Relaxed structures: amorphous B65C35 at 2.407 g/cm³

A learned potential made each cell by melting and quenching, and DFT then relaxed it at 0 K.

A cell of the glass, at a fixed density (B64C35), relaxed in r2SCAN+rVV10:
99
Lattice="9.1549 0 0 0 9.1549 0 0 0 9.1549" pbc="T T T"
B 2.158 0.829 0.032
C 5.104 2.339 0.22
B 9.03 5.186 0.299
B 4.254 5.653 0.29
B 6.365 6.392 0.254
C 2.159 2.409 0.373
B 8.541 2.27 0.629
B 3.423 8.957 0.741
B 0.956 9.031 0.779
C 8.648 0.739 0.934
B 2.624 7.241 0.914
B 4.865 3.763 1.002
B 6.259 4.801 1.173
B 7.904 4.075 1.344
B 9.117 6.664 1.33
C 7.511 7.307 1.266
B 5.339 1.443 1.559
C 1.176 7.676 1.56
C 3.6 6.125 1.661
B 7.924 8.793 1.744
C 4.361 0.251 1.895
B 2.537 2.515 1.93
B 6.261 6.369 2.019
B 9.144 5.134 2.122
B 2.813 4.849 2.246
B 7.827 2.401 2.286
C 3.845 3.549 2.257
C 7.164 5.009 2.611
B 3.774 1.619 2.67
C 6.386 1.859 2.718
B 7.957 6.454 2.736
C 4.761 6.715 2.681
C 1.318 4.538 2.798
B 4.793 8.307 2.949
B 1.153 3.005 3.034
B 1.498 7.925 3.108
B 2.228 1.561 3.338
C 7.964 8.875 3.317
B 6.612 0.483 3.464
B 9.101 0.759 3.537
C 8.909 2.405 3.462
C 1.384 0.257 3.638
B 4.535 4.014 3.669
B 5.908 2.876 3.893
B 6.362 4.538 3.932
B 4.854 5.726 4.014
C 8.034 7.446 4.034
C 3.645 1.609 4.219
B 1.553 5.238 4.22
C 1.676 6.816 4.261
C 5.608 8.723 4.334
C 4.29 2.806 4.837
C 8.542 2.96 4.811
B 6.59 7.5 4.789
B 4.076 0.238 4.919
B 0.233 7.05 4.968
B 7.038 3.357 5.144
B 1.751 0.539 5.158
B 6.031 5.818 5.188
B 2.891 7.147 5.242
B 5.751 2.259 5.498
B 0.784 3.088 5.518
B 5.805 0.589 5.621
B 3.348 4.119 5.644
C 1.712 4.362 5.568
B 4.126 5.864 5.664
C 2.939 8.679 5.709
C 0.993 1.626 5.981
C 6.302 6.869 6.246
C 0.298 6.632 6.506
B 4.505 2.876 6.598
B 6.175 3.526 6.747
C 7.164 7.907 6.73
C 6.57 0.046 6.823
B 0.955 5.213 6.831
B 4.402 4.605 6.992
B 5.167 6.342 7.09
B 2.675 8.653 7.275
B 0.413 1.531 7.357
B 8.347 7.192 7.436
B 1.161 7.621 7.611
C 6.944 0.88 7.865
C 7.218 3.589 7.92
B 4.279 1.735 8.036
B 0.875 0.04 8.12
B 6.222 2.241 8.248
B 8.56 2.679 8.156
C 3.543 0.304 8.342
C 2.393 6.945 8.304
C 0.986 4.67 8.371
B 2.395 5.409 8.405
B 8.34 0.897 8.483
C 3.726 4.513 8.488
C 5.046 6.752 8.613
B 3.797 7.785 8.681
B 0.978 3.14 8.767
B 3.472 3.017 8.868
B 7.342 4.829 8.978
B 8.053 6.539 8.968

A cell of the glass, at a fixed density (B66C35), relaxed in r2SCAN+rVV10:
101
Lattice="9.2139 0 0 0 9.2139 0 0 0 9.2139" pbc="T T T"
B 7.361 0.958 0.067
B 5.055 4.476 0.21
B 8.297 8.134 0.194
B 8.766 1.962 0.304
B 4.354 5.974 0.316
C 2.169 4.161 0.557
C 7.245 5.32 0.578
C 1.649 9.027 0.646
B 3.175 8.666 0.675
B 2.883 2.794 0.792
C 4.584 0.274 0.907
B 3.101 6.943 0.932
B 0.712 7.747 0.996
C 5.695 8.44 1.138
B 7.197 9.029 1.358
C 1.621 6.53 1.452
B 1.375 4.989 1.636
B 7.576 1.636 1.656
B 5.38 4.122 1.823
B 6.934 4.849 1.947
B 0.06 1.579 2.068
B 8.544 8.006 2.055
B 4.156 6.354 2.18
B 4.383 1.149 2.253
B 3.108 2.196 2.333
B 0.811 9.034 2.254
B 6.692 2.963 2.404
B 5.323 7.619 2.402
C 0.318 4.101 2.583
B 8.251 0.345 2.774
C 0.752 2.8 2.802
B 5.67 5.727 2.754
B 2.376 6.992 2.803
B 4.789 2.958 2.899
B 8.026 4.292 3.05
B 2.932 0.644 3.136
B 4.413 4.689 3.344
C 1.977 8.609 3.295
B 7.279 5.913 3.376
C 3.22 5.836 3.53
C 8.241 7.244 3.517
C 4.471 0.442 3.575
B 2.001 2.426 3.578
C 5.073 8.309 3.718
B 6.628 3.075 4.144
C 7.792 8.819 4.173
B 5.875 5.374 4.448
C 7.242 4.573 4.519
B 6.29 8.913 4.525
B 4.801 3.207 4.657
B 0.1 6.983 4.693
B 4.423 1.223 4.908
B 4.418 7.524 4.859
B 1.938 8.461 4.878
C 2.196 2.625 5.074
B 3.616 5.905 5.092
B 8.461 4.51 5.402
C 0.292 5.631 5.39
C 5.147 6.265 5.426
C 3.578 2.384 5.493
B 8.594 9.031 5.547
B 6.178 2.221 5.583
C 5.618 0.533 5.729
C 0.651 8.185 5.694
B 1.543 4.889 5.752
C 3.219 8.111 5.766
B 7.943 2.038 6.074
C 1.289 3.21 6.073
C 8.945 3.21 6.063
C 2.819 5.431 6.34
B 4.423 3.253 6.426
B 4.455 8.767 6.481
C 8.089 0.636 6.773
B 5.544 6.738 6.76
B 6.531 0.912 6.944
B 0.199 6.325 6.867
B 2.605 7.06 6.968
C 1.04 7.585 7.145
C 3.251 4.267 7.278
B 6.326 2.788 7.4
C 2.02 3.309 7.376
B 8.062 3.396 7.442
B 6.87 6.15 7.416
C 8.259 5.766 7.668
C 4.932 7.905 7.688
B 4.616 3.448 8.129
B 2.322 2.005 8.235
B 8.757 0.545 8.253
C 6.122 1.385 8.397
B 3.624 7.163 8.409
B 0.65 8.423 8.491
B 1.212 3.679 8.639
C 3.807 2.181 8.707
C 8.929 3.38 8.799
B 3.401 4.719 8.823
B 8.214 4.7 8.872
B 1.113 1.001 8.962
C 4.819 1.225 9.032
B 6.019 5.905 8.972
B 7.552 6.679 9.003
B 5.644 7.646 9.019

A cell of the glass, at a fixed density (B64C35), relaxed in r2SCAN+rVV10:
99
Lattice="9.1549 0 0 0 9.1549 0 0 0 9.1549" pbc="T T T"
B 2.865 5.84 0.148
B 1.032 7.746 0.133
B 7.502 7.631 0.21
B 6.856 3.805 0.28
C 8.8 8.521 0.394
C 3.911 4.499 0.622
B 4.656 5.916 0.565
C 4.802 1.299 0.737
B 0.527 5.019 0.717
C 1.5 6.319 0.808
C 7.371 2.387 0.991
B 7.925 5.131 0.974
C 4.158 9.037 0.995
B 6.306 1.229 1.268
C 7.133 6.514 1.283
B 1.261 3.148 1.363
C 5.582 6.457 1.734
B 5.24 8.075 1.886
B 3.89 1.816 2.011
B 8.684 2.484 1.984
B 7.382 3.732 1.963
B 0.323 8.94 1.962
B 3.504 3.983 2.055
C 2.535 2.732 2.226
B 9.045 4.22 2.209
C 6.575 9.081 2.193
C 1.78 6.67 2.323
B 7.531 7.552 2.305
B 1.772 8.252 2.537
B 3.739 9.024 2.599
C 8.963 1.269 2.941
B 8 0.092 2.969
B 5.406 5.384 2.992
C 6.449 4.157 3.141
C 3.886 4.853 3.246
B 2.928 6.061 3.214
B 0.448 6.44 3.234
C 4.432 1.206 3.347
C 8.626 7.761 3.337
B 5.434 9.098 3.394
B 2.045 2.412 3.698
C 9.128 5.007 3.677
B 2.617 8.395 3.962
C 0.793 1.535 4.099
B 6.637 3.264 4.252
B 7.543 4.853 4.284
C 2.94 6.968 4.472
B 3.619 4.207 4.606
B 3.672 1.493 4.725
B 5.423 1.078 4.789
B 6.484 6.127 4.843
C 2.958 2.874 4.912
B 1.388 0.23 4.959
B 9.122 4.183 4.964
B 8.363 8.007 4.97
B 5.624 8.432 4.988
B 3.894 8.025 5.054
C 2.95 0.197 5.209
C 6.43 2.173 5.245
C 6.936 7.57 5.444
B 0.088 2.185 5.481
B 5.254 5.399 5.598
B 2.675 6.094 5.683
C 0.359 8.552 5.91
B 4.447 0.226 6
B 6.919 4.79 6.01
C 3.852 5.062 5.999
B 7.7 1.812 6.121
C 2.389 3.03 6.3
B 0.853 3.606 6.28
B 5.981 3.291 6.395
B 0.005 0.714 6.758
B 0.313 5.245 6.755
C 1.606 6.205 6.812
B 1.33 2.072 6.871
B 7.169 7.005 6.922
B 1.323 7.749 6.961
B 3.506 3.812 7.115
C 7.898 5.587 7.099
B 3.016 5.622 7.537
C 4.681 0.288 7.555
C 7.575 1.233 7.628
C 4.954 3.097 7.599
B 6.352 0.228 7.75
B 0.28 3.587 7.966
B 1.261 0.843 8.082
B 5.026 7.825 8.137
C 6.567 7.897 8.124
C 1.965 8.574 8.245
B 4.724 1.66 8.329
B 8.091 4.711 8.434
B 8.807 0.61 8.545
C 4.033 6.675 8.485
B 8.033 2.566 8.589
B 2.798 4.263 8.623
B 0.764 2.232 8.831
B 3.483 8.509 8.753
B 5.244 3.869 8.931
C 1.411 3.75 9.064

A cell of the glass, at a fixed density (B66C35), relaxed in r2SCAN+rVV10:
101
Lattice="9.2139 0 0 0 9.2139 0 0 0 9.2139" pbc="T T T"
B 4.585 5.87 0.005
C 3.119 5.397 0.1
C 6.413 8.974 0.242
C 0.577 1.218 0.484
B 8.481 3.55 0.543
B 0.258 8.755 0.542
B 6.029 5.325 0.638
B 0.29 6.951 0.83
B 6.655 1.276 0.868
B 2.065 1.784 1.019
B 8.43 1.906 1.025
B 7.753 8.277 0.968
B 3.142 0.35 1.248
B 4.649 3.093 1.367
B 2.571 4.632 1.419
B 7.436 4.492 1.516
B 1.446 0.195 1.59
B 8.254 0.432 1.877
C 2.206 3.132 1.896
C 6.786 5.81 1.903
C 5.805 2.202 1.975
B 7.914 6.873 1.957
B 8.369 3.256 2.328
C 0.768 6.65 2.325
C 3.636 3.755 2.408
B 4.825 1.249 2.456
C 1.547 5.383 2.711
B 3.258 5.545 2.707
C 3.847 0.232 2.793
B 1.104 3.772 2.782
B 7.647 8.38 2.861
B 5.691 5.664 3.015
C 1.262 0.102 3.09
C 4.362 6.597 3.058
B 4.744 8.123 3.137
B 6.64 2.969 3.245
B 8.808 7.168 3.447
B 1.253 7.745 3.425
B 2.521 0.714 3.701
C 5.899 4.301 3.804
C 6.215 8.33 3.84
B 9.107 8.967 3.789
B 9.146 3.315 3.875
B 4.335 4.153 3.875
B 6.475 0.513 4.269
B 1.913 5.591 4.285
B 3.579 6.795 4.527
C 6.79 1.892 4.578
B 1.478 3.08 4.727
C 2.066 7.119 4.661
B 6.759 5.317 4.838
B 8.226 6.429 4.795
C 2.352 1.67 4.963
B 6.625 7.232 4.981
C 3.638 4.736 5.242
C 2.137 4.462 5.329
C 9.058 0.232 5.398
B 8.189 1.716 5.583
C 3.673 1.982 5.627
B 9.061 3.275 5.554
B 8.317 4.864 5.647
B 4.422 3.392 5.719
B 1.308 0.747 5.815
C 4.277 6.089 5.757
C 5.773 6.196 5.817
B 6.482 2.366 6.045
B 8.269 7.839 5.971
B 1.442 6.904 6.078
C 9.141 6.446 6.228
B 1.296 3.814 6.454
B 6.513 4.891 6.533
C 4.237 1.098 6.551
C 5.651 3.588 6.673
B 5.7 0.988 6.913
C 7.191 8.001 7.033
B 8.345 0.173 7.119
B 3.837 6.766 7.107
C 1.719 0.569 7.309
C 2.352 7.104 7.341
B 7.3 1.555 7.357
B 6.391 6.629 7.436
B 3.256 0.699 7.652
B 8.737 5.916 7.678
B 6.671 9.179 7.822
C 7.341 5.325 7.858
C 1.627 3.436 7.991
B 2.324 8.478 8.028
B 0.428 0.27 8.214
B 5.575 3.21 8.245
C 4.989 6.954 8.154
B 1.693 1.875 8.367
B 2.023 6.17 8.552
B 3.031 3.942 8.669
B 7.27 2.437 8.834
B 0.548 4.267 8.922
C 0.55 5.861 8.867
B 7.017 4.18 8.989
B 5.051 8.331 8.967
C 3.614 9.066 8.994
C 4.254 2.939 9.069
B 3.432 1.552 9.198

A cell of the glass, at a fixed density (B64C35), relaxed in r2SCAN+rVV10:
99
Lattice="9.1549 0 0 0 9.1549 0 0 0 9.1549" pbc="T T T"
B 0.427 6.793 0.01
B 0.352 0.862 0.183
B 3.459 5.027 0.247
C 6.291 6.593 0.18
B 3.082 6.808 0.23
B 1.797 7.9 0.239
B 8.362 4.364 0.268
B 5.001 8.978 0.345
B 4.918 7.326 0.546
B 6.624 8.171 0.541
B 7.104 2.087 0.726
B 1.894 0.483 0.896
C 0.209 5.485 0.869
B 1.321 4.357 1.018
C 8.036 3.217 1.211
C 3.096 1.577 1.272
B 5.905 5.571 1.42
C 4.451 0.854 1.484
C 4.54 4.802 1.456
B 3.835 6.298 1.703
B 0.349 0.461 1.815
B 5.744 1.73 1.894
C 7.345 8.472 1.889
B 1.365 8.293 1.955
B 8.784 7.89 2.105
B 9.12 2.772 2.241
B 7.339 0.897 2.3
C 1.405 3.45 2.302
B 8.615 6.034 2.302
B 2.64 2.474 2.502
B 4.503 3.653 2.549
B 7.171 3.87 2.495
C 7.031 5.642 2.619
C 5.871 3.043 2.78
B 4.971 0.437 2.944
C 8.772 1.382 2.86
C 3.183 6.763 3.13
B 6.409 8.46 3.05
C 1.975 7.569 3.23
B 1.376 4.423 3.467
B 6.094 1.69 3.572
C 0.204 5.37 3.682
B 0.515 6.931 3.731
B 7.863 4.641 3.818
B 3.457 3.097 3.943
B 6.291 6.322 3.87
B 3.665 5.479 4.081
B 4.989 8.35 4.11
B 2.668 1.592 4.179
B 0.075 1.025 4.267
C 2.63 4.382 4.424
C 6.612 7.815 4.444
C 5.074 5.679 4.622
C 1.544 0.705 4.713
B 4.957 0.937 4.705
B 4.02 7.093 4.71
B 1.933 8.3 4.69
B 6.707 1.163 4.981
C 3.867 2.068 5.148
B 8.612 5.77 5.053
B 7.899 8.371 5.162
C 9.001 7.308 5.267
C 8.109 0.787 5.424
C 7.491 4.705 5.417
B 5.909 4.804 5.647
B 1.822 4.411 5.708
B 5.714 8.679 5.654
C 2.875 7.604 5.763
B 2.188 1.572 5.99
C 1.457 2.975 6.33
B 4.262 2.658 6.59
C 0.087 2.888 6.616
B 8.763 1.359 6.725
B 8.202 4.037 6.68
C 1.272 5.476 6.733
B 2.58 6.385 6.682
B 0.22 6.702 6.675
C 5.281 3.82 6.796
B 3.295 8.574 6.952
C 5.692 8.227 7.143
C 2.701 0.798 7.272
B 4.867 5.154 7.398
B 1.591 4.196 7.613
C 3.769 1.82 7.835
B 6.447 3.337 7.791
B 5.55 6.738 7.777
B 3.686 6.096 7.949
C 9.073 0.512 7.956
C 8.494 7.048 7.959
C 7.568 4.44 8.071
B 7.336 5.99 8.248
B 4.211 7.925 8.203
B 8.034 8.508 8.181
B 6.346 0.099 8.302
B 1.551 0.216 8.276
B 5.034 1.308 8.536
C 6.461 1.9 8.483
C 2.282 3.894 8.966
B 3.032 2.489 9.109

A cell of the glass, at a fixed density (B66C35), relaxed in r2SCAN+rVV10:
101
Lattice="9.2139 0 0 0 9.2139 0 0 0 9.2139" pbc="T T T"
B 7.867 0.126 0.101
B 5.373 3.642 0.18
B 7.858 4.574 0.375
B 1.33 5.38 0.534
B 7.302 1.8 0.586
C 5.63 2.129 0.576
C 4.132 4.491 0.638
B 2.517 3.971 0.681
B 4.225 7.534 0.662
B 2.494 7.66 0.704
B 5.468 8.712 0.708
B 5.738 6.858 0.77
C 8.338 3.024 0.935
C 1.808 9.099 0.952
C 1.899 2.495 1.227
B 7.091 8.222 1.201
B 0.376 2.272 1.524
B 2.61 1.219 1.648
C 7.934 5.577 1.633
B 7.696 0.579 1.792
B 5.132 1.093 1.791
B 1.722 6.571 1.828
B 8.483 6.923 1.85
B 6.786 6.614 2.044
C 0.797 8.945 1.966
B 1.603 4.839 2.211
B 4.214 4.809 2.156
B 3.523 7.067 2.214
C 6.262 0.013 2.278
C 9.189 0.884 2.331
B 8.173 4.266 2.514
C 0.593 7.579 2.487
C 3.777 1.066 2.655
C 2.901 5.669 2.719
B 5.827 8.03 3.162
C 0.424 4.36 3.313
C 5.188 4.39 3.377
C 6.843 3.918 3.503
C 4.322 7.699 3.474
B 3.62 9.042 3.613
B 0.228 1.389 3.804
C 6.691 6.848 3.781
B 3.941 2.104 3.884
B 0.384 7.3 4.058
C 4.3 3.515 4.241
B 6.098 5.391 4.174
B 2.809 5.788 4.236
B 0.67 3.135 4.336
B 0.164 5.569 4.396
B 7.086 2.858 4.623
B 5.185 6.99 4.606
C 8.453 2.148 4.743
B 8.035 6.877 4.689
B 1.625 1.244 4.806
C 1.517 6.412 4.822
C 2.843 0.164 5
B 3.572 4.611 5.136
C 3.771 1.307 5.174
B 7.011 4.507 5.289
B 0.029 0.836 5.464
B 8.891 8.239 5.511
C 1.453 3.011 5.734
B 8.358 5.459 5.836
B 1.295 7.575 5.894
C 6.228 3.264 6.017
B 1.003 5.551 6.043
C 2.641 8.325 5.962
B 4.631 3.452 6.082
B 9.062 2.48 6.189
B 5.913 1.705 6.314
B 5.19 7.124 6.292
C 4.304 1.766 6.418
B 1.381 1.671 6.473
B 7.832 6.958 6.531
B 2.078 4.297 6.597
B 8.283 0.119 6.736
C 3.73 4.639 6.668
C 6.726 0.515 6.893
B 3.672 7.729 6.938
B 0.027 7.779 7.231
C 6.507 7.174 7.305
B 7.036 3.601 7.383
B 4.118 6.012 7.398
B 9.122 6.064 7.381
C 5.942 8.503 7.388
C 8.331 2.767 7.507
B 3.652 1.184 7.732
C 2.069 1.357 7.86
B 7.708 1.345 7.997
B 5.955 5.955 8.249
B 4.583 8.704 8.182
C 9.017 9.105 8.217
B 1.543 4.179 8.307
B 3.34 7.223 8.503
C 6.533 4.472 8.56
B 1.241 0.365 8.734
B 9.146 3.463 8.666
C 0.224 5.137 8.658
B 1.681 2.603 8.888
B 4.925 0.943 9.095
B 4.467 5.94 9.129
